Relaxed structures from a DFT study of interstitial H at the C core of the Lomer edge dislocation in SiC (F-43m)

They can include metastable forms and reference structures, such as a clean host or a free molecule. Learned potentials proposed many of the starting structures, and made any amorphous part.

The defect in the dipole's cell (C280HSi280, charge -1), relaxed in r2SCAN:
561
Lattice="15.3561 -15.482 -1.5404 15.3562 15.482 1.5401 0 0 12.3218" pbc="T T T"
Si 15.319 -13.817 0
C 16.974 -12.721 0
C 13.923 -12.648 0.001
Si 15.75 -9.394 0
Si 18.83 -9.438 0
Si 12.739 -9.32 0.001
Si 9.726 -9.215 -0.001
C 20.432 -8.351 0
C 14.277 -8.263 0
C 17.315 -8.301 0
C 8.186 -8.199 0
C 11.268 -8.212 0
Si 6.649 -5.164 0
Si 9.725 -5.164 0
Si 12.734 -5.072 0
Si 15.734 -4.985 0
Si 18.83 -4.94 0
Si 21.987 -4.892 0
Si 25.124 -4.905 0
C 8.187 -4.178 0
C 5.179 -4.061 0
C 11.194 -4.06 0
C 14.161 -3.905 0
C 17.215 -3.857 0
C 20.349 -3.785 0
C 23.568 -3.767 0
C 26.756 -3.795 0
Si 7.035 -1.041 0
Si 9.331 -1.041 0
Si 22.408 -0.803 0
Si 4.18 -0.676 0
Si 12.18 -0.675 0
Si 1.132 -0.581 0
Si 15.212 -0.574 0
Si 18.264 -0.498 0
Si 28.744 -0.513 0
Si 25.539 -0.385 0
C 15.073 -14.903 1.54
Si 14.077 -11.562 1.541
Si 17.126 -11.628 1.541
C 18.761 -10.558 1.541
C 15.667 -10.486 1.541
C 12.68 -10.372 1.543
Si 8.187 -7.187 1.54
Si 11.271 -7.19 1.54
Si 14.288 -7.194 1.541
Si 17.329 -7.187 1.54
Si 20.438 -7.199 1.542
Si 23.546 -7.205 1.542
C 6.641 -6.179 1.54
C 9.733 -6.179 1.54
C 12.776 -6.12 1.54
C 15.787 -6.08 1.54
C 18.868 -6.071 1.539
C 21.988 -6.042 1.543
Si 8.186 -3.176 1.541
Si 5.251 -3.018 1.541
Si 11.121 -3.018 1.541
Si 14.036 -2.82 1.541
Si 17.097 -2.75 1.537
Si 20.266 -2.654 1.539
Si 26.851 -2.669 1.545
Si 23.588 -2.528 1.486
C 6.771 -2.05 1.541
C 9.6 -2.05 1.54
C 3.933 -1.758 1.54
C 12.438 -1.757 1.54
C 15.454 -1.664 1.539
C 18.552 -1.593 1.528
C 28.545 -1.61 1.539
Si 6.236 1.438 1.54
Si 10.129 1.438 1.541
Si 3.051 1.6 1.54
Si 13.307 1.605 1.541
Si 16.382 1.681 1.544
Si 27.657 1.759 1.539
Si 22.251 2.037 1.534
Si 24.846 2.092 1.547
C 8.183 2.41 1.541
C 4.782 2.657 1.54
C 11.581 2.659 1.541
C 14.737 2.77 1.542
C 20.698 3.034 1.537
C 26.396 3.054 1.546
C 23.529 3.302 1.538
Si 6.622 5.95 1.541
Si 9.749 5.949 1.541
Si 12.895 6.044 1.541
Si 15.972 6.094 1.543
Si 18.991 6.16 1.541
Si 22 6.268 1.539
C 8.187 7.11 1.541
C 11.298 7.128 1.541
C 14.411 7.183 1.542
C 17.452 7.217 1.541
C 20.46 7.272 1.54
Si 18.997 10.408 1.54
Si 12.911 10.534 1.541
Si 16.001 10.492 1.54
C 14.523 11.621 1.54
C 17.57 11.575 1.54
C 21.801 -1.548 1.607
C 25.363 -1.486 1.556
Si 19.349 1.834 1.577
C 17.757 2.878 1.559
Si 15.316 -13.818 3.081
C 16.971 -12.722 3.081
C 13.92 -12.649 3.081
Si 15.75 -9.394 3.081
Si 18.83 -9.439 3.081
Si 12.739 -9.319 3.082
Si 9.726 -9.215 3.08
C 20.431 -8.352 3.081
C 14.277 -8.263 3.081
C 17.315 -8.301 3.08
C 8.186 -8.199 3.08
C 11.268 -8.211 3.08
Si 6.649 -5.164 3.081
Si 9.725 -5.164 3.081
Si 12.734 -5.073 3.081
Si 15.734 -4.984 3.08
Si 18.827 -4.944 3.08
Si 21.98 -4.873 3.076
Si 25.124 -4.885 3.083
C 8.187 -4.178 3.081
C 5.179 -4.06 3.081
C 11.195 -4.06 3.081
C 14.161 -3.905 3.081
C 17.215 -3.854 3.078
C 20.339 -3.792 3.079
C 26.758 -3.797 3.082
C 23.57 -3.706 3.073
Si 7.036 -1.04 3.081
Si 9.335 -1.04 3.081
Si 4.179 -0.677 3.081
Si 12.192 -0.675 3.08
Si 1.129 -0.581 3.08
Si 15.243 -0.578 3.079
Si 18.351 -0.507 3.075
Si 28.737 -0.515 3.079
Si 21.554 -0.389 3.072
Si 25.552 -0.375 3.08
C 5.899 0.378 3.081
C 10.471 0.378 3.08
C 2.802 0.517 3.081
C 13.566 0.52 3.08
C 16.65 0.587 3.078
C 19.738 0.695 3.07
C 27.337 0.678 3.082
C 22.725 1.051 3.084
C 24.368 1.058 3.077
Si 8.184 3.581 3.081
Si 4.908 3.764 3.081
Si 11.459 3.765 3.082
Si 14.594 3.86 3.084
Si 17.631 3.942 3.094
Si 20.61 4.092 3.079
Si 26.482 4.099 3.083
Si 23.538 4.274 3.077
C 6.595 4.785 3.081
C 9.774 4.785 3.081
C 12.962 4.926 3.082
C 16.048 5.009 3.088
C 19.051 5.106 3.081
C 22.012 5.265 3.08
C 25.069 5.261 3.079
Si 11.297 8.277 3.084
Si 14.403 8.293 3.082
Si 17.443 8.285 3.081
Si 20.459 8.292 3.081
C 9.754 9.433 3.086
C 12.866 9.407 3.081
C 15.945 9.399 3.081
C 18.954 9.362 3.081
Si 14.643 12.724 3.079
Si 17.694 12.66 3.081
C 16.275 13.813 3.081
C 15.07 -14.904 4.621
Si 14.076 -11.563 4.621
Si 17.125 -11.629 4.621
C 18.76 -10.559 4.621
C 15.666 -10.487 4.621
C 12.677 -10.375 4.621
Si 8.187 -7.187 4.621
Si 11.271 -7.19 4.621
Si 14.289 -7.193 4.621
Si 17.327 -7.188 4.621
Si 20.438 -7.198 4.62
Si 23.544 -7.204 4.622
C 6.641 -6.178 4.621
C 9.733 -6.179 4.621
C 12.775 -6.119 4.621
C 15.788 -6.078 4.62
C 18.866 -6.073 4.621
C 21.99 -6.035 4.62
Si 8.187 -3.176 4.621
Si 5.25 -3.018 4.621
Si 11.123 -3.017 4.621
Si 14.039 -2.819 4.62
Si 17.097 -2.753 4.619
Si 20.259 -2.666 4.615
Si 26.832 -2.67 4.618
Si 23.55 -2.549 4.609
C 6.771 -2.05 4.621
C 9.602 -2.049 4.621
C 3.931 -1.758 4.621
C 12.442 -1.757 4.621
C 15.46 -1.666 4.62
C 18.557 -1.605 4.617
C 28.532 -1.611 4.62
C 21.77 -1.485 4.624
C 25.321 -1.483 4.622
Si 6.235 1.437 4.621
Si 10.136 1.437 4.621
Si 3.049 1.6 4.621
Si 13.321 1.602 4.621
Si 16.411 1.668 4.621
Si 19.431 1.761 4.62
Si 27.652 1.758 4.62
Si 22.251 2.073 4.619
Si 24.832 2.077 4.619
C 8.184 2.41 4.621
C 4.781 2.657 4.621
C 11.589 2.657 4.621
C 14.754 2.763 4.621
C 17.805 2.84 4.623
C 20.7 3.046 4.621
C 26.386 3.045 4.621
C 23.541 3.313 4.619
Si 6.622 5.949 4.622
Si 9.75 5.948 4.622
Si 12.898 6.043 4.623
Si 15.974 6.094 4.625
Si 18.993 6.161 4.621
Si 22.002 6.269 4.621
C 8.187 7.11 4.622
C 11.299 7.127 4.623
C 14.412 7.183 4.623
C 17.454 7.218 4.622
C 20.461 7.273 4.621
Si 18.997 10.409 4.621
Si 12.911 10.533 4.622
Si 16 10.493 4.621
C 14.521 11.622 4.621
C 17.57 11.575 4.621
Si 15.316 -13.818 6.161
C 16.971 -12.722 6.161
C 13.92 -12.649 6.16
Si 15.75 -9.394 6.161
Si 18.83 -9.438 6.161
Si 12.739 -9.319 6.16
Si 9.726 -9.215 6.162
C 20.432 -8.351 6.161
C 14.277 -8.262 6.16
C 17.314 -8.302 6.161
C 8.186 -8.199 6.161
C 11.268 -8.211 6.161
Si 6.649 -5.164 6.161
Si 9.725 -5.164 6.161
Si 12.734 -5.072 6.161
Si 15.733 -4.985 6.161
Si 18.823 -4.945 6.161
Si 21.97 -4.878 6.161
Si 25.119 -4.884 6.161
C 8.187 -4.178 6.161
C 5.178 -4.06 6.161
C 11.195 -4.059 6.161
C 14.162 -3.905 6.161
C 17.214 -3.855 6.161
C 20.338 -3.79 6.161
C 26.75 -3.792 6.161
C 23.546 -3.696 6.161
Si 7.037 -1.04 6.161
Si 9.336 -1.04 6.161
Si 4.178 -0.677 6.161
Si 12.195 -0.675 6.161
Si 1.126 -0.582 6.161
Si 15.248 -0.579 6.161
Si 18.355 -0.513 6.161
Si 28.733 -0.516 6.161
Si 21.554 -0.376 6.161
Si 25.536 -0.373 6.161
C 5.898 0.378 6.161
C 10.473 0.378 6.161
C 2.801 0.516 6.161
C 13.571 0.518 6.161
C 16.659 0.582 6.161
C 19.755 0.678 6.161
C 27.33 0.674 6.161
C 22.724 1.062 6.161
C 24.363 1.063 6.161
Si 8.185 3.58 6.161
Si 4.908 3.764 6.161
Si 11.463 3.764 6.161
Si 14.602 3.855 6.161
Si 17.65 3.923 6.161
Si 20.608 4.095 6.161
Si 26.478 4.095 6.161
Si 23.541 4.277 6.161
C 6.595 4.784 6.161
C 9.775 4.783 6.161
C 12.967 4.923 6.161
C 16.06 4.999 6.161
C 19.053 5.108 6.161
C 22.013 5.265 6.161
C 25.071 5.263 6.161
Si 11.294 8.279 6.163
Si 14.401 8.294 6.162
Si 17.444 8.286 6.161
Si 20.459 8.293 6.161
C 9.748 9.439 6.164
C 12.864 9.408 6.162
C 15.944 9.4 6.161
C 18.955 9.363 6.161
Si 14.636 12.724 6.161
Si 17.691 12.661 6.161
C 16.27 13.813 6.161
C 15.073 -14.903 7.702
Si 14.077 -11.562 7.701
Si 17.126 -11.629 7.701
C 18.761 -10.558 7.701
C 15.667 -10.486 7.701
C 12.68 -10.372 7.699
Si 8.187 -7.187 7.702
Si 11.271 -7.19 7.702
Si 14.288 -7.194 7.701
Si 17.327 -7.189 7.701
Si 20.438 -7.198 7.702
Si 23.544 -7.204 7.7
C 6.64 -6.179 7.701
C 9.733 -6.179 7.701
C 12.776 -6.119 7.701
C 15.787 -6.079 7.702
C 18.866 -6.073 7.701
C 21.99 -6.035 7.702
Si 8.186 -3.176 7.701
Si 5.25 -3.018 7.701
Si 11.123 -3.017 7.701
Si 14.039 -2.819 7.702
Si 17.097 -2.753 7.703
Si 20.259 -2.667 7.706
Si 26.832 -2.67 7.704
Si 23.55 -2.549 7.713
C 6.771 -2.05 7.701
C 9.602 -2.049 7.701
C 3.931 -1.758 7.701
C 12.442 -1.757 7.702
C 15.46 -1.666 7.702
C 18.557 -1.605 7.705
C 28.532 -1.611 7.702
C 21.77 -1.484 7.698
C 25.321 -1.483 7.701
Si 6.235 1.437 7.701
Si 10.136 1.437 7.701
Si 3.049 1.6 7.701
Si 13.321 1.601 7.701
Si 16.411 1.668 7.701
Si 19.431 1.761 7.702
Si 27.652 1.758 7.702
Si 22.251 2.073 7.703
Si 24.832 2.077 7.703
C 8.184 2.41 7.701
C 4.781 2.657 7.701
C 11.589 2.657 7.701
C 14.755 2.762 7.701
C 17.805 2.84 7.699
C 20.7 3.045 7.701
C 26.386 3.045 7.701
C 23.541 3.313 7.703
Si 6.621 5.949 7.701
Si 9.75 5.948 7.701
Si 12.898 6.042 7.7
Si 15.974 6.094 7.697
Si 18.993 6.161 7.701
Si 22.002 6.269 7.702
C 8.186 7.11 7.701
C 11.299 7.127 7.701
C 14.412 7.183 7.699
C 17.454 7.218 7.701
C 20.461 7.273 7.701
Si 18.996 10.409 7.701
Si 12.908 10.534 7.701
Si 15.999 10.494 7.701
C 14.518 11.622 7.701
C 17.568 11.575 7.701
Si 15.319 -13.817 9.242
C 16.974 -12.722 9.241
C 13.923 -12.648 9.241
Si 15.75 -9.394 9.241
Si 18.83 -9.439 9.241
Si 12.739 -9.32 9.241
Si 9.726 -9.215 9.242
C 20.431 -8.352 9.241
C 14.277 -8.263 9.241
C 17.315 -8.301 9.242
C 8.186 -8.199 9.242
C 11.268 -8.211 9.242
Si 6.649 -5.164 9.242
Si 9.725 -5.164 9.241
Si 12.734 -5.072 9.241
Si 15.734 -4.984 9.242
Si 18.827 -4.945 9.242
Si 21.98 -4.873 9.246
Si 25.124 -4.885 9.239
C 8.187 -4.178 9.241
C 5.179 -4.06 9.241
C 11.195 -4.06 9.241
C 14.161 -3.905 9.241
C 17.215 -3.854 9.244
C 20.339 -3.792 9.243
C 26.758 -3.798 9.24
C 23.57 -3.706 9.249
Si 7.036 -1.04 9.242
Si 9.335 -1.04 9.242
Si 4.179 -0.676 9.242
Si 12.192 -0.675 9.242
Si 1.128 -0.582 9.242
Si 15.243 -0.578 9.243
Si 18.351 -0.507 9.247
Si 28.737 -0.515 9.243
Si 21.554 -0.389 9.25
Si 25.552 -0.375 9.242
C 5.899 0.378 9.242
C 10.471 0.378 9.242
C 2.802 0.517 9.242
C 13.566 0.52 9.242
C 16.65 0.587 9.244
C 27.337 0.678 9.24
C 22.725 1.051 9.238
C 24.368 1.058 9.245
Si 8.184 3.58 9.241
Si 4.908 3.764 9.241
Si 11.459 3.765 9.241
Si 14.594 3.859 9.238
Si 17.631 3.941 9.228
Si 20.61 4.092 9.243
Si 26.482 4.099 9.239
Si 23.538 4.274 9.245
C 6.595 4.784 9.241
C 9.773 4.784 9.241
C 12.962 4.925 9.24
C 16.049 5.009 9.234
C 19.051 5.106 9.241
C 22.012 5.265 9.242
C 25.069 5.261 9.243
Si 11.294 8.278 9.24
Si 14.402 8.292 9.24
Si 17.443 8.286 9.241
Si 20.458 8.292 9.242
C 9.748 9.439 9.239
C 12.865 9.407 9.24
C 15.944 9.4 9.241
C 18.954 9.362 9.241
Si 14.636 12.724 9.242
Si 17.691 12.66 9.242
C 16.27 13.813 9.242
C 19.738 0.695 9.252
C 21.802 -1.549 10.715
Si 19.349 1.834 10.745
C 15.079 -14.902 10.782
Si 14.078 -11.562 10.782
Si 17.126 -11.628 10.782
C 18.761 -10.558 10.782
C 15.667 -10.486 10.782
C 12.679 -10.373 10.782
Si 8.186 -7.187 10.782
Si 11.271 -7.19 10.782
Si 14.288 -7.194 10.782
Si 17.328 -7.187 10.783
Si 20.438 -7.199 10.78
Si 23.546 -7.205 10.78
C 6.64 -6.179 10.782
C 9.733 -6.179 10.782
C 12.776 -6.12 10.782
C 15.787 -6.08 10.782
C 18.868 -6.071 10.783
C 21.988 -6.042 10.779
Si 8.186 -3.176 10.782
Si 5.251 -3.018 10.782
Si 11.121 -3.018 10.782
Si 14.037 -2.82 10.781
Si 17.097 -2.75 10.785
Si 20.266 -2.655 10.783
Si 26.851 -2.669 10.777
Si 23.588 -2.528 10.836
C 6.771 -2.05 10.781
C 9.6 -2.05 10.782
C 3.933 -1.758 10.782
C 12.438 -1.757 10.782
C 15.454 -1.664 10.783
C 18.552 -1.593 10.794
C 28.545 -1.611 10.783
C 25.363 -1.486 10.766
Si 6.236 1.438 10.782
Si 10.129 1.438 10.781
Si 3.051 1.6 10.782
Si 13.307 1.605 10.781
Si 16.382 1.681 10.778
Si 27.657 1.759 10.783
Si 22.251 2.037 10.788
Si 24.846 2.092 10.775
C 8.183 2.41 10.781
C 4.782 2.657 10.782
C 11.581 2.659 10.781
C 14.737 2.769 10.78
C 17.758 2.878 10.763
C 20.698 3.034 10.785
C 26.396 3.054 10.776
C 23.529 3.302 10.784
Si 6.621 5.949 10.781
Si 9.749 5.948 10.781
Si 12.896 6.043 10.78
Si 15.972 6.094 10.779
Si 18.991 6.16 10.781
Si 22 6.268 10.783
C 8.186 7.11 10.78
C 11.298 7.127 10.78
C 14.411 7.183 10.78
C 17.452 7.217 10.781
C 20.46 7.272 10.782
Si 18.997 10.408 10.782
Si 12.911 10.532 10.781
Si 16 10.493 10.782
C 14.521 11.622 10.782
C 17.57 11.575 10.782
C 5.899 0.378 12.322
C 10.463 0.379 12.322
H 20.457 0.407 12.322
C 2.805 0.517 12.322
C 13.547 0.523 12.322
C 16.599 0.599 12.322
C 27.348 0.679 12.322
C 19.462 0.864 12.322
C 22.791 1.021 12.322
C 24.434 1.108 12.322
Si 8.183 3.581 12.322
Si 4.908 3.764 12.322
Si 11.457 3.766 12.322
Si 14.589 3.861 12.322
Si 17.628 3.942 12.322
Si 20.605 4.09 12.322
Si 26.481 4.098 12.322
Si 23.537 4.271 12.322
C 6.595 4.785 12.322
C 9.772 4.785 12.322
C 12.959 4.927 12.322
C 16.046 5.008 12.322
C 19.048 5.106 12.322
C 22.01 5.263 12.322
C 25.068 5.26 12.322
Si 11.296 8.277 12.319
Si 14.402 8.293 12.322
Si 17.443 8.285 12.322
Si 20.458 8.292 12.322
C 9.754 9.433 12.316
C 12.866 9.406 12.322
C 15.945 9.399 12.322
C 18.954 9.362 12.322
Si 14.643 12.724 12.323
Si 17.694 12.66 12.322
C 16.275 13.813 12.322
